Relaxed crystal structures

ZrTe4 (P4/mcc), relaxed in r2SCAN+rVV10:
{"group": "P4/mcc", "cell": {"a": 6.582, "c": 7.273}, "sites": [["Zr", "2a", 0, 0, 0.25], ["Te", "8m", 0.141, 0.3336, 0]]}

SbAsTe3 (C2/m), relaxed in r2SCAN+rVV10:
{"group": "C2/m", "cell": {"a": 14.746, "b": 4.151, "c": 10.344, "beta": 96.66}, "sites": [["Sb", "4i", 0.1984, 0, 0.1413], ["As", "4i", 0.3795, 0, 0.5556], ["Te", "4i", 0.0323, 0, 0.3021], ["Te", "4i", 0.2201, 0, 0.6518], ["Te", "4i", 0.381, 0, 0.0456]]}
